Relaxed structures from a DFT study of an O vacancy near the interface of amorphous Al2O3 on amorphous SiO2

They can include metastable forms and reference structures, such as a clean host or a free molecule. Learned potentials proposed many of the starting structures, and made any amorphous part.

A periodic cell (Al104O295Si70, charge +2), relaxed in HSE06:
469
Lattice="11 11 0 -11 11 0 0 0 24.3453" pbc="T T T"
Al 2.391 8.421 0.035
Al 2.378 19.397 0.039
Al 2.519 2.927 0.135
Al -5.634 12.012 0.116
Al 5.378 12.022 0.127
O 2.895 6.35 0.199
Al 2.514 13.908 0.153
O 2.882 17.337 0.213
Si -3.865 7.414 0.273
Si 7.128 7.441 0.268
O 1.064 1.977 0.386
O -6.822 8.706 0.36
O 4.189 8.733 0.353
O 1.054 12.964 0.377
Si -2.088 16.179 0.415
Si -2.087 5.159 0.452
O -6.906 13.179 0.509
O 4.079 13.151 0.531
O -8.642 10.287 0.592
O 2.364 10.306 0.6
Al -4.983 15.843 0.585
Al 6.019 15.812 0.606
Al -10.13 11.234 0.733
Al 0.858 11.229 0.756
Al -0.469 13.83 0.844
Al -0.462 2.825 0.879
O -1.514 1.538 1.228
O -3.333 4.36 1.189
O -4.93 6.542 1.196
O 6.068 6.565 1.187
Al -1.129 7.75 1.219
O -1.517 12.543 1.198
O -3.335 15.378 1.152
Al -1.147 18.789 1.217
O -2.886 8.298 1.263
O 8.089 8.314 1.291
Al -7.174 10.043 1.575
Al 3.832 10.054 1.582
O -1.417 17.06 1.641
O -1.432 6.037 1.69
O 1.876 8.002 1.685
O -5.858 11.206 1.728
O 5.167 11.203 1.742
O 1.83 18.987 1.685
O 2.656 3.72 1.765
O 2.65 14.706 1.782
Al 2.401 6.329 1.926
Al 2.391 17.321 1.94
O -5.542 15.131 2.082
O 5.454 15.082 2.087
Al 4.178 13.94 2.194
Al -6.806 13.97 2.172
O -0.064 3.566 2.439
O -0.057 14.584 2.391
O -10.356 10.893 2.496
O 0.624 10.869 2.508
O -0.461 8.523 2.586
Al -2.483 12.272 2.558
Al 8.528 12.284 2.597
O -0.513 19.582 2.593
Al -3.563 9.101 2.818
Al 1.277 9.204 2.849
O -3.496 10.844 2.768
O 7.513 10.857 2.818
Al 1.267 20.211 2.848
Al -5.568 6.785 2.917
Al 5.455 6.78 2.917
Al 7.417 9.114 2.862
Al -3.867 4.118 3.021
O 1.217 5.563 2.985
O -5.157 8.457 2.98
O 5.831 8.457 3
Al -3.847 15.117 2.987
Al -0.66 16.175 2.994
O 1.224 16.554 3.022
Al -0.677 5.153 3.055
O -3.901 13.279 3.092
O 7.108 13.279 3.14
Al 1.553 3.729 3.193
O 3.71 6.455 3.171
O -7.92 9.888 3.157
O 3.09 9.886 3.164
Al -5.059 11.867 3.243
Al 1.532 14.686 3.203
O 3.687 17.455 3.182
Al 5.946 11.87 3.271
O -6.574 13.004 3.621
O 4.427 12.975 3.65
O -2.219 15.393 3.683
O -2.247 4.386 3.755
Al 0.354 0.906 3.894
O -4.667 5.6 3.927
Al 0.319 11.88 3.913
O 1.657 13 3.907
O -4.605 16.625 3.939
O -1.364 1.381 3.997
O 1.641 2.066 3.963
O -1.402 12.353 3.969
O -2.576 8.416 4.087
O 8.38 8.544 4.206
Al -0.779 8.008 4.304
O -0.868 17.314 4.317
Al -0.8 19.044 4.313
O 2.83 4.094 4.414
O -0.816 6.276 4.401
O 2.778 15.064 4.444
O 1.002 8.569 4.491
O 0.987 19.555 4.476
Al 3.059 5.782 4.749
Al -7.117 10.301 4.657
Al 3.877 10.285 4.669
O -5.431 10.842 4.67
O 5.583 10.803 4.699
Al 2.975 16.772 4.754
Al 3.157 13.34 4.995
Al -7.813 13.375 4.983
Al -1.855 16.176 5.327
Al -1.588 2.446 5.401
Al -1.881 5.207 5.414
O -10.631 10.913 5.42
O 0.242 10.91 5.449
Al -1.594 13.363 5.404
O -0.136 14.312 5.407
O -0.215 3.519 5.48
O -7.481 8.847 5.611
O 3.585 8.801 5.61
O 3.009 11.527 5.599
O -7.93 11.581 5.596
Al -4.84 5.948 5.733
Al -3.194 8.205 5.743
O 4.421 5.764 5.826
O 4.339 16.749 5.826
Al -4.756 16.952 5.752
Al 7.94 8.195 5.903
Al 1.895 8.352 5.941
O -3.063 6.407 5.973
O -2.63 14.64 6.045
O -2.952 17.388 6.037
Al 1.838 19.357 5.959
O -2.65 3.652 6.145
O 1.997 6.601 6.094
O -4.957 7.745 6.095
O -3.038 10.003 6.128
O 1.949 17.619 6.137
O -1.091 19.476 6.138
O 6.149 7.735 6.21
O -1.081 8.414 6.167
Al -4.503 11.02 6.23
Al 6.448 11.009 6.261
Al -1.314 10.428 6.426
Al 9.873 10.42 6.356
O 8.007 10.034 6.542
Al -9.309 11.191 6.578
Al 1.59 11.169 6.567
O 6.573 12.639 6.572
O -4.446 12.654 6.641
O -1.52 12.222 6.738
O 9.598 12.221 6.662
O -7.509 14.021 6.698
O 3.507 13.958 6.7
O -0.698 16.452 6.72
O -0.827 5.582 6.899
Al -6.311 8.526 6.868
Al 4.725 8.488 6.896
Al -0.021 14.893 7.024
O -4.891 15.594 6.996
O 6.025 15.603 6.993
Al -0.131 4.021 7.137
Al -3.883 14.162 7.149
Al 7.003 14.172 7.124
Al 4.357 4.567 7.25
O 1.68 9.53 7.325
O -5.421 9.982 7.252
O 5.569 9.975 7.313
Al 4.266 15.581 7.26
O -9.323 9.556 7.353
Al -0.961 7.191 7.516
O 1.292 1.464 7.713
O 1.472 4.266 7.746
O 1.246 12.456 7.699
O 1.532 15.243 7.684
Al -1.235 17.802 7.663
Al 1.886 5.964 7.795
Al 1.792 16.963 7.848
O -0.915 10.446 8.18
O 10.067 10.482 8.198
Al -0.471 1.289 8.271
Al 2.498 2.854 8.262
O 3.565 5.885 8.31
Al -0.515 12.289 8.329
Al 2.488 13.818 8.264
O -2.418 19.071 8.303
O -0.947 3.058 8.43
O 0.6 7.068 8.432
Al 8.478 9.813 8.404
O -0.891 14.092 8.371
O 3.493 16.884 8.353
O -2.174 8.01 8.548
O -7.028 8.738 8.51
O 3.93 8.735 8.516
O 0.395 17.971 8.472
O -2.282 16.703 8.798
O 7.161 14.181 8.925
O -3.643 14.321 8.948
Al -8.578 9.396 9.013
Al 2.367 9.39 9.007
Al -5.31 9.549 8.982
O -6.756 14.643 8.983
O 4.163 14.62 8.998
O -2.413 5.455 9.064
Al 5.558 9.546 9.059
Al -2.084 9.651 9.232
O -3.7 10.308 9.318
Al -2.226 3.817 9.379
Al -3.257 6.897 9.402
Al -2.018 15.03 9.356
Al -3.338 17.998 9.373
O 7.215 10.24 9.452
O -4.789 7.843 9.555
O 6.121 7.864 9.598
O -5.96 11.062 9.713
O 4.979 11.122 9.722
Al -5.166 14.645 9.838
O 1.859 13.736 9.941
Al 5.711 14.632 9.868
O 1.945 2.722 9.985
O -8.596 10.858 9.988
O 2.377 10.856 9.975
O -0.177 1.119 10.136
Al 3.755 5.351 10.097
Al 3.647 16.349 10.149
O 1.79 5.449 10.182
Al 0.732 6.889 10.226
O -0.196 12.008 10.163
O 1.692 16.483 10.172
O 1.901 8.232 10.336
Al 0.633 17.922 10.251
O 1.872 19.23 10.294
O 8.207 12.263 10.436
O -5.368 16.295 10.377
O 5.557 16.263 10.449
Al -4.348 11.598 10.48
Al 6.566 11.628 10.499
O -1.51 9.854 10.842
O -2.73 12.215 10.82
Al 1.522 12.253 10.821
Al -9.38 12.218 10.855
O -1.165 15.181 10.876
Si -1.413 1.596 11.08
O -1.492 3.371 11.09
O 4 6.86 11.122
O -0.688 7.244 11.078
Al -6.953 10.807 11.136
Al 3.936 10.834 11.118
O -5.089 13.396 11.094
O -3.251 17.803 11.102
O 3.972 17.885 11.118
O -0.746 18.442 11.13
O -3.261 6.791 11.153
Al -5.165 6.974 11.209
Al 5.845 6.954 11.237
Si -1.389 11.409 11.179
O 5.914 13.448 11.189
Al 1.668 3.956 11.296
Al 1.414 14.974 11.26
Si 2.936 7.974 11.636
Si 2.895 18.988 11.619
O 3.416 4.145 11.695
O 3.225 15.162 11.699
O -7.351 9.322 11.902
O 3.701 9.313 11.884
O -5.181 10.906 11.932
O 5.772 10.937 11.947
Si -1.936 7.07 12.068
O -7.88 11.982 12.081
O 3.004 11.98 12.07
O -3.383 14.987 12.136
Si -1.986 18.148 12.106
O 0.867 13.373 12.191
O 0.916 2.259 12.264
Si -1.81 15.335 12.361
O -3.445 3.942 12.605
Si -1.871 4.152 12.62
O 0.964 4.891 12.586
O 9.748 12.041 12.57
Si -4.515 13.955 12.567
O 0.805 15.986 12.581
O -0.914 11.656 12.698
Si 6.312 13.958 12.729
O 1.926 18.376 12.733
O -1.615 5.682 12.826
O 1.99 7.341 12.759
O 5.994 7.716 12.81
O -4.987 7.797 12.759
O -1.769 16.817 12.98
O -2.469 19.336 13.081
O -2.382 8.15 13.171
Si 3.78 4.028 13.302
Si -0.291 13.023 13.316
O -5.619 14.853 13.348
Si 3.574 15.029 13.301
Si -0.234 1.998 13.429
O -1.303 14.251 13.41
O 5.179 14.875 13.392
Si -4.837 11.243 13.481
Si 5.994 11.214 13.529
O -4.061 12.681 13.453
Si 1.665 5.947 13.565
O 6.751 12.659 13.582
Si 1.541 17.006 13.558
O -1.069 3.339 13.719
Si -7.69 12.107 13.718
Si 3.134 12.097 13.711
Si -3.897 8.392 13.777
Si 7.05 8.401 13.808
O 3.111 5.307 14.037
O -7.844 13.694 14
O 3.006 13.678 14.01
O -4.024 10.01 14.069
O 6.785 9.986 14.144
O 2.947 16.311 14.06
O -6.262 11.532 14.184
O 4.543 11.47 14.175
O 2.02 11.199 14.429
O -8.768 11.187 14.467
O 0.672 6.354 14.741
O 0.572 17.469 14.734
O 0.043 1.37 14.847
O 0.069 12.745 14.852
O -3.993 7.716 15.235
O 7.089 7.701 15.255
Si -9.85 11.492 15.629
Si 0.978 11.641 15.596
Si -0.003 6.515 16.188
O 0.163 10.396 16.156
Si -0.062 17.505 16.204
O 0.506 21.181 16.243
O -1.195 5.442 16.42
O -0.627 7.99 16.402
O -1.228 16.404 16.431
O -0.713 18.96 16.505
Si -4.159 7.832 16.833
O 1.79 12.32 16.785
O -9.175 12.382 16.753
Si 6.895 7.832 16.853
O -5.622 7.276 17.228
O 5.405 7.337 17.228
O 1.145 17.247 17.225
O 1.168 6.284 17.255
Si -0.331 9.326 17.259
O -3.938 9.407 17.273
O 7.168 9.403 17.289
Si -0.27 20.27 17.332
O -3.209 6.727 17.53
O -2.85 12.147 17.599
O 8.163 12.203 17.563
O -3.227 17.683 17.569
O 1.753 3.766 17.67
Si -2.159 5.529 17.733
O 1.682 14.732 17.674
Si -2.179 16.478 17.752
O -2.804 4.025 17.916
O -7.816 8.292 17.946
O 3.21 8.337 17.915
O -2.825 14.976 17.938
O 9.512 10.056 18.009
Si 8.005 10.606 18.047
Si 1.887 2.235 18.102
O -1.589 9.909 18.06
Si -3.057 10.553 18.067
Si 1.854 13.206 18.113
Si 1.854 16.229 18.235
Si 1.887 5.26 18.252
O 3.441 5.714 18.276
Si -6.79 7.082 18.291
Si 4.234 7.138 18.29
O 3.414 16.664 18.254
O 0.723 8.992 18.419
Si -2.999 13.484 18.578
Si 8.017 13.533 18.552
O 0.679 19.861 18.558
O -7.686 12.969 18.813
O 3.298 12.993 18.811
O -1.247 6.074 18.961
Si -8.801 8.954 19.033
Si 2.209 9 18.986
O -1.262 17.025 18.977
O 0.757 1.722 19.162
O -8.414 10.491 19.218
O 2.627 10.512 19.248
O 0.75 12.688 19.2
O -4.481 13.248 19.22
O 6.534 13.296 19.191
O -3.74 10.726 19.536
O 7.311 10.783 19.512
O 1.118 5.259 19.684
O 1.119 16.265 19.685
O -1.937 2.447 19.809
O -6.266 7.217 19.836
O 4.739 7.289 19.84
O -1.945 13.41 19.829
Si -7.684 11.754 19.884
Si 3.342 11.789 19.893
Si -4.682 11.912 20.135
Si 6.35 11.959 20.108
O -6.186 11.365 20.205
O 4.849 11.408 20.18
Si -0.328 5.75 20.256
O 2.354 8.122 20.341
Si -0.329 16.731 20.267
O 2.384 19.112 20.396
Si 0.797 1.407 20.768
Si 0.815 12.369 20.804
O -1.275 4.714 21.046
Si -7.286 7.491 21.069
Si 3.686 7.534 21.053
O -8.623 12.209 21.148
O -1.245 15.676 21.065
Si -1.407 3.143 21.186
O 2.408 12.232 21.166
Si -1.415 14.11 21.203
O -0.056 0.139 21.257
O 0.018 11.066 21.304
O -0.011 6.841 21.369
O -0.032 17.834 21.376
O 0.096 2.637 21.532
O -4.38 12.289 21.647
O 6.64 12.345 21.621
O 0.068 13.568 21.577
O 3.4 6.211 21.921
O 3.409 17.179 21.941
O -6.636 8.595 22.051
O 4.319 8.638 22.052
O -1.07 19.992 22.098
O -1.092 8.958 22.152
O -2.407 2.827 22.41
O -2.451 13.832 22.407
Si -0.879 10.498 22.542
Si 10.101 10.53 22.512
Si 0.006 7.854 22.609
Si 0.002 18.878 22.59
O -2.299 11.235 22.709
O 8.664 11.222 22.726
Si -3.281 12.501 22.792
Si 7.721 12.521 22.787
O 1.509 8.352 22.928
O 1.511 19.344 22.925
O 2.513 4.082 23.246
Si 3.449 5.38 23.299
Si 5.06 9.171 23.346
O 2.503 15.066 23.266
Si 3.446 16.357 23.323
Si -5.939 9.145 23.359
O -5.909 10.717 23.387
O 5.119 10.742 23.378
O 6.479 8.403 23.538
O -4.517 8.388 23.557
O -6.024 15.924 23.609
O 4.97 15.898 23.637
O -2.997 6.22 23.917
O -3.003 17.253 23.901
O -0.162 21.549 23.931
O -0.509 7.314 24.048
O -0.176 10.502 23.98
O -0.544 18.387 24.034
O -4.101 12.718 24.165
O 6.893 12.758 24.153
O -1 15.184 24.22
O -0.994 4.171 24.254

A periodic cell (Al104O295Si70, charge +1, net moment 1 μB), relaxed in HSE06:
469
Lattice="11 11 0 -11 11 0 0 0 24.3453" pbc="T T T"
Al 2.52 2.922 0.144
Al 2.379 8.412 0.054
Al -5.635 12.001 0.124
Al 5.367 12.006 0.142
Al 2.389 19.385 0.05
O 2.884 6.349 0.206
Al 2.51 13.904 0.165
O 2.878 17.332 0.224
Si -3.873 7.406 0.269
Si 7.12 7.431 0.285
O 1.069 1.961 0.376
Si -2.103 5.143 0.429
O -6.809 8.689 0.367
O 4.178 8.724 0.371
O 1.053 12.956 0.385
Si -2.1 16.165 0.422
O -6.908 13.168 0.512
O 4.085 13.159 0.536
O -8.615 10.274 0.589
O 2.354 10.297 0.614
Al -4.994 15.838 0.595
Al 6 15.814 0.606
Al -10.103 11.216 0.729
Al 0.849 11.221 0.771
Al -0.467 2.802 0.855
Al -0.475 13.817 0.853
O -3.35 4.344 1.163
O -4.933 6.537 1.199
O 6.059 6.557 1.204
Al -1.149 7.748 1.235
O -1.517 12.524 1.201
O 9.463 12.529 1.195
O -3.346 15.367 1.156
Al -1.153 18.775 1.237
O -2.905 8.293 1.267
O 8.082 8.302 1.307
Al -7.159 10.016 1.594
Al 3.813 10.039 1.607
O -1.426 17.046 1.644
O -1.444 6.024 1.658
O 1.87 7.994 1.706
O -5.856 11.196 1.735
O 1.839 18.982 1.696
O 2.661 3.717 1.768
O 5.143 11.192 1.754
O 2.643 14.695 1.794
Al 2.396 6.316 1.939
Al 2.387 17.312 1.957
O -5.549 15.12 2.087
O 5.445 15.094 2.098
Al 4.175 13.942 2.206
Al -6.809 13.955 2.178
O -0.058 3.534 2.412
O -0.069 14.561 2.401
O -10.354 10.868 2.481
O 0.619 10.856 2.523
O -0.479 8.517 2.603
Al -2.479 12.258 2.568
Al 8.513 12.262 2.567
O -0.508 19.561 2.611
Al -3.583 9.089 2.84
O -3.496 10.832 2.775
O 7.49 10.842 2.802
Al -5.562 6.771 2.932
Al 5.438 6.766 2.94
Al 7.404 9.101 2.875
Al 1.256 9.184 2.878
Al 1.268 20.194 2.866
Al -3.863 4.105 3.009
Al -0.668 5.133 3.002
O 1.201 5.535 2.959
O 5.818 8.444 3.021
O -5.187 8.454 2.973
Al -3.859 15.106 2.998
Al -0.67 16.158 2.999
O 1.202 16.538 2.999
O -3.897 13.269 3.092
O 7.098 13.264 3.126
Al 1.546 3.698 3.196
O 3.693 6.436 3.194
O -7.919 9.868 3.168
O 3.081 9.874 3.192
Al -5.056 11.862 3.25
Al 1.52 14.682 3.216
O 3.691 17.433 3.199
Al 5.934 11.859 3.278
O -6.555 13.002 3.628
O -2.23 4.357 3.704
O 4.424 12.974 3.655
O -2.231 15.385 3.687
Al 0.363 0.897 3.876
O 1.694 2.011 3.891
O -4.627 5.603 3.938
Al 0.319 11.867 3.931
O 1.649 12.995 3.923
O 9.626 12.325 3.959
O -1.399 12.351 3.977
O -4.623 16.607 3.951
O -2.605 8.388 4.097
O 8.377 8.539 4.21
O -0.837 6.257 4.33
Al -0.805 7.986 4.334
O -0.874 17.3 4.317
Al -0.799 19.026 4.332
O 2.796 4.079 4.436
O 2.775 15.059 4.449
O 0.973 8.548 4.519
O 0.999 19.528 4.494
Al -7.106 10.274 4.665
Al 3.877 10.266 4.7
O -5.427 10.83 4.67
O 5.582 10.824 4.727
Al 3.04 5.765 4.785
Al 3.022 16.751 4.79
Al 3.154 13.328 5.002
Al -7.805 13.35 4.982
Al -1.861 16.174 5.335
Al -1.572 2.384 5.366
O -0.119 3.336 5.387
Al -1.871 5.183 5.35
O -10.645 10.896 5.398
Al -1.599 13.375 5.405
O -0.15 14.344 5.395
O 0.246 10.891 5.462
O -7.435 8.807 5.614
O 3.555 8.783 5.628
O -7.938 11.547 5.588
O 3.004 11.517 5.612
O 4.409 5.751 5.845
Al -4.782 5.936 5.761
Al -3.105 8.208 5.804
O 4.401 16.717 5.832
Al -4.771 16.939 5.77
Al 7.917 8.186 5.903
O -3 6.378 6.017
Al 1.858 8.325 5.976
O -2.972 17.381 6.026
Al 1.879 19.323 5.962
O -2.619 3.62 6.066
O 1.989 6.584 6.128
O -3.018 10.034 6.115
O -2.639 14.646 6.055
O -1.104 19.444 6.146
O -4.889 7.725 6.157
O 6.128 7.722 6.224
O -1.163 8.329 6.19
Al -4.489 11.025 6.224
O 1.991 17.589 6.152
Al 9.856 10.408 6.338
Al 6.445 11.019 6.306
Al -1.305 10.431 6.444
O 7.991 10.009 6.54
Al 1.592 11.148 6.589
Al -9.325 11.16 6.563
O -4.437 12.661 6.613
O -0.709 5.468 6.735
O -1.497 12.241 6.736
O 9.564 12.193 6.654
O 6.592 12.632 6.712
O 3.527 13.949 6.693
O -7.468 13.974 6.687
O -0.702 16.466 6.722
Al -6.264 8.519 6.885
Al 4.697 8.465 6.913
Al -0.022 3.916 7.011
Al -0.016 14.912 7.02
O -4.907 15.595 7.021
O 6.09 15.577 7.005
Al -3.897 14.165 7.153
Al 7.115 14.173 7.168
Al 4.332 4.558 7.273
O -9.303 9.526 7.337
O -5.395 9.99 7.257
O 5.527 9.966 7.301
Al 4.329 15.547 7.268
O 1.667 9.511 7.352
Al -1.191 6.907 7.614
O 1.286 1.443 7.678
O 1.537 4.222 7.684
O 1.265 12.457 7.7
O 1.546 15.228 7.677
Al -1.219 17.823 7.666
Al 1.825 5.936 7.839
Al 1.823 16.94 7.881
Al 2.521 2.81 8.249
O -0.886 10.486 8.187
O 10.088 10.458 8.152
Al -0.471 1.292 8.28
O -0.889 3.073 8.344
O 3.524 5.864 8.343
Al -0.497 12.314 8.33
Al 2.516 13.807 8.252
O 3.535 16.863 8.343
O -2.406 19.072 8.33
Al 8.503 9.809 8.417
O -0.881 14.114 8.373
O 0.457 6.955 8.46
O -2.234 8.117 8.529
O -7 8.738 8.513
O 3.922 8.717 8.538
O 0.415 17.963 8.472
O -2.278 5.697 8.756
O -2.284 16.709 8.79
Al -8.559 9.382 9
Al 2.356 9.372 9.031
Al -5.289 9.598 8.997
O -3.652 14.316 8.953
O 7.358 14.317 8.962
O -6.762 14.612 8.98
O 4.249 14.607 8.971
Al 5.551 9.56 9.051
Al -2.068 9.712 9.233
Al -2.014 4.043 9.324
O -3.684 10.38 9.328
Al -2.03 15.038 9.349
Al -3.247 6.998 9.423
O 7.204 10.329 9.374
Al -3.327 18.002 9.393
O -4.777 7.908 9.623
O 6.142 7.893 9.623
O -5.949 11.109 9.709
O 4.962 11.093 9.744
Al -5.183 14.648 9.837
Al 5.824 14.655 9.831
O 1.903 2.697 9.929
O 1.915 13.729 9.937
O -8.569 10.849 9.954
O 2.36 10.839 9.998
O -0.177 0.946 10.107
Al 3.685 5.312 10.136
Al 3.707 16.333 10.127
O 1.72 16.471 10.136
O 1.728 5.423 10.176
Al 0.653 6.846 10.242
O -0.19 12.052 10.171
O 1.854 8.188 10.317
Al 0.649 17.907 10.251
O 1.887 19.215 10.286
O -5.406 16.285 10.396
O 5.594 16.284 10.398
Al -4.342 11.64 10.508
Al 6.565 11.634 10.532
O -1.482 9.886 10.841
Al -9.424 12.203 10.802
O 8.236 12.16 10.82
Al 1.542 12.253 10.823
O -1.223 4.112 10.872
O -2.724 12.238 10.893
O -1.241 15.176 10.892
O -3.239 6.711 11.147
O 3.966 6.843 11.132
Al -6.97 10.825 11.107
Al 3.938 10.806 11.144
Si 9.594 11.348 11.073
O -5.083 13.412 11.105
O 5.887 13.392 11.092
O -3.256 17.767 11.117
O 3.987 17.863 11.115
O -0.741 18.407 11.125
Al -5.152 6.963 11.218
Al 5.815 6.95 11.235
O -0.711 7.216 11.179
Si -1.37 11.435 11.197
Al 1.493 3.918 11.273
Al 1.489 14.974 11.256
Si 2.885 7.948 11.628
Si 2.923 18.983 11.603
O 3.3 4.123 11.675
O 3.29 15.167 11.667
O -7.312 9.316 11.856
O 3.64 9.289 11.891
O -5.2 10.925 11.935
O 5.739 10.911 11.96
O -7.928 11.959 12.064
O 3.026 11.976 12.088
Si -1.982 18.126 12.107
O 0.891 2.288 12.158
O -3.429 3.951 12.195
Si -1.963 7.026 12.156
O 0.908 13.398 12.187
O -3.422 15.004 12.255
Si -1.843 4.236 12.365
Si -1.843 15.326 12.388
O 0.886 4.885 12.618
O 10.119 11.522 12.598
Si -4.57 13.964 12.602
Si 6.402 13.96 12.588
O 0.874 16.003 12.557
O -0.853 11.666 12.708
O 1.964 18.397 12.742
O 1.942 7.326 12.756
O -4.996 7.764 12.775
O 5.989 7.752 12.79
O -1.751 5.69 13.036
O -1.744 16.811 13
O -2.463 19.323 13.075
Si -0.282 1.898 13.249
O -2.427 8.199 13.156
Si 3.686 4.007 13.272
Si -0.245 13.043 13.315
O -5.71 14.854 13.326
O 5.281 14.875 13.305
Si 3.675 15.044 13.263
O -1.322 3.097 13.351
O -1.273 14.253 13.418
Si -4.904 11.244 13.495
Si 6.04 11.251 13.515
O -4.141 12.69 13.502
O 6.82 12.686 13.492
Si 1.613 17.008 13.546
Si 1.612 5.937 13.568
Si -7.764 12.089 13.698
Si 3.196 12.126 13.72
Si -3.927 8.4 13.79
Si 7.052 8.424 13.788
O 3.057 5.291 14.031
O -7.91 13.672 13.988
O 3.084 13.714 13.993
O 3.041 16.33 14.016
O -4.096 10.01 14.093
O 6.838 10.019 14.126
O -6.343 11.501 14.179
O 4.611 11.527 14.205
O -8.859 11.187 14.448
O 2.093 11.229 14.462
O 0.652 17.429 14.747
O 0.064 1.596 14.78
O 0.662 6.377 14.769
O 0.127 12.767 14.85
O 7.056 7.725 15.241
O -3.998 7.721 15.251
Si -9.952 11.599 15.572
Si 1.02 11.656 15.6
O 0.198 10.402 16.139
Si -0.018 6.53 16.206
Si -0.025 17.522 16.194
O 0.309 21.323 16.171
O -0.648 8.007 16.418
O -1.2 16.431 16.43
O -0.671 18.986 16.445
O -1.196 5.445 16.451
O -9.226 12.39 16.745
Si -4.15 7.841 16.847
Si 6.874 7.843 16.839
O 1.8 12.329 16.814
O 5.4 7.312 17.238
O 1.145 6.316 17.289
O -5.611 7.286 17.256
Si -0.32 9.35 17.25
O -3.92 9.417 17.285
O 7.114 9.416 17.283
O 1.15 17.28 17.258
Si -0.304 20.32 17.276
O -3.207 6.733 17.55
O -3.21 17.714 17.542
O -2.852 12.178 17.587
O 8.153 12.195 17.586
O 1.727 3.787 17.666
O 1.696 14.752 17.677
Si -2.163 16.511 17.741
Si -2.166 5.528 17.754
O -2.814 4.023 17.938
O -7.801 8.312 17.941
O 3.224 8.36 17.931
O -2.807 15.006 17.933
O -1.57 9.962 18.047
O 9.458 9.999 18.032
Si 1.861 2.251 18.082
Si -3.047 10.581 18.06
Si 7.971 10.596 18.056
Si 1.861 13.229 18.128
Si 1.865 5.273 18.263
O 3.42 5.726 18.29
Si -6.787 7.101 18.308
Si 4.228 7.141 18.301
Si 1.857 16.246 18.251
O 3.416 16.681 18.277
O 0.728 9.011 18.415
O 0.701 19.943 18.466
Si -2.992 13.513 18.569
Si 8.008 13.529 18.57
O -7.704 12.988 18.782
O 3.299 13.011 18.837
O -1.265 6.071 18.993
Si -8.802 8.983 19.006
Si 2.209 9.014 18.995
O -1.26 17.06 18.977
O 0.745 1.744 19.164
O -8.401 10.509 19.227
O 0.75 12.723 19.214
O -4.474 13.285 19.215
O 6.526 13.292 19.213
O 2.613 10.528 19.274
O -3.731 10.76 19.527
O 7.281 10.77 19.523
O 1.105 5.255 19.702
O 1.109 16.26 19.696
O -1.946 2.444 19.828
O -1.944 13.423 19.824
O -6.285 7.24 19.86
O 4.733 7.287 19.852
Si -7.682 11.787 19.867
Si 3.331 11.804 19.916
Si -4.676 11.944 20.124
Si 6.338 11.954 20.128
O -6.182 11.407 20.183
O 4.834 11.415 20.208
Si -0.338 5.747 20.28
O 2.348 8.127 20.346
Si -0.338 16.741 20.27
O 2.349 19.123 20.37
Si 0.799 1.42 20.766
Si 0.808 12.399 20.816
O -1.282 4.71 21.073
Si -7.329 7.508 21.075
Si 3.676 7.532 21.062
O -8.616 12.245 21.135
O -1.274 15.692 21.053
O -0.034 0.134 21.247
Si -1.419 3.138 21.206
O 2.398 12.256 21.186
Si -1.429 14.125 21.203
O 0.01 11.094 21.303
O -0.018 6.838 21.391
O -0.031 17.825 21.395
O 0.083 2.629 21.55
O -4.384 12.305 21.642
O 6.639 12.326 21.641
O 0.056 13.596 21.588
O 3.385 6.206 21.925
O 3.374 17.189 21.946
O -6.681 8.608 22.062
O 4.314 8.626 22.066
O -1.083 8.975 22.134
O -1.055 19.992 22.091
O -2.426 2.824 22.424
O -2.465 13.843 22.405
Si -0.881 10.513 22.539
Si 10.123 10.53 22.504
Si 0.004 7.87 22.617
Si 0.004 18.876 22.604
O -2.304 11.245 22.706
O 8.684 11.221 22.72
Si -3.29 12.509 22.792
Si 7.722 12.504 22.803
O 1.511 8.353 22.936
O 1.517 19.328 22.937
O 2.509 4.079 23.254
Si 3.439 5.379 23.307
O 2.495 15.063 23.276
Si 3.431 16.359 23.325
Si -5.944 9.137 23.36
Si 5.048 9.162 23.364
O -5.89 10.708 23.389
O 5.103 10.732 23.387
O -4.527 8.365 23.537
O 6.469 8.397 23.558
O -6.031 15.929 23.616
O 4.959 15.905 23.629
O -3.006 6.216 23.903
O -3.012 17.246 23.91
O -0.136 21.547 23.919
O -0.175 10.513 23.974
O -0.553 18.399 24.047
O -0.523 7.352 24.057
O -1.001 4.159 24.239
O -4.109 12.72 24.165
O 6.893 12.721 24.171
O -1.011 15.17 24.227
